Relaxed point defects in Zr13N15 (P-1)

Each is one defect in a periodic cell, named by the atoms that it adds and removes. Nearby atoms may have rearranged, and its site needn't be the most stable one. Unless it was free, the lattice is the bulk crystal's, which may come from another functional.

One interstitial He atom (HeN15Zr13), relaxed in r2SCAN with the lattice free:
29
Lattice="-0.9361 -5.5112 -0.0027 -5.5955 -0.0039 -0.0022 3.7222 -6.2997 -11.585" pbc="T T T"
N 0.026 -7.591 -11.232
Zr 1.873 -8.955 -10.813
N -1.801 -10.066 -10.589
Zr 0.949 -5.872 -10.067
N 2.746 -7.215 -9.757
Zr -0.968 -8.311 -9.302
N 0.838 -9.569 -8.951
He -1.841 -5.389 -8.541
N 0.13 -6.705 -8.114
Zr -3.642 -7.936 -7.762
N -1.761 -9.074 -7.321
Zr 0.972 -4.912 -7.082
N -2.816 -6.249 -6.51
Zr -0.892 -7.377 -6.18
N -3.701 -3.19 -5.837
Zr -1.854 -4.513 -5.478
N 0.066 -5.638 -5.152
Zr -3.717 -6.973 -4.59
N -0.976 -2.798 -4.347
Zr 0.895 -3.95 -3.911
N -2.859 -5.187 -3.562
N -3.6 -2.312 -2.735
Zr -1.776 -3.573 -2.383
N -5.501 -4.684 -1.936
Zr -3.697 -6.014 -1.623
N -0.942 -1.815 -1.114
Zr -4.624 -2.927 -0.88
N -2.776 -4.296 -0.455
Zr -5.564 -0.04 -0.06
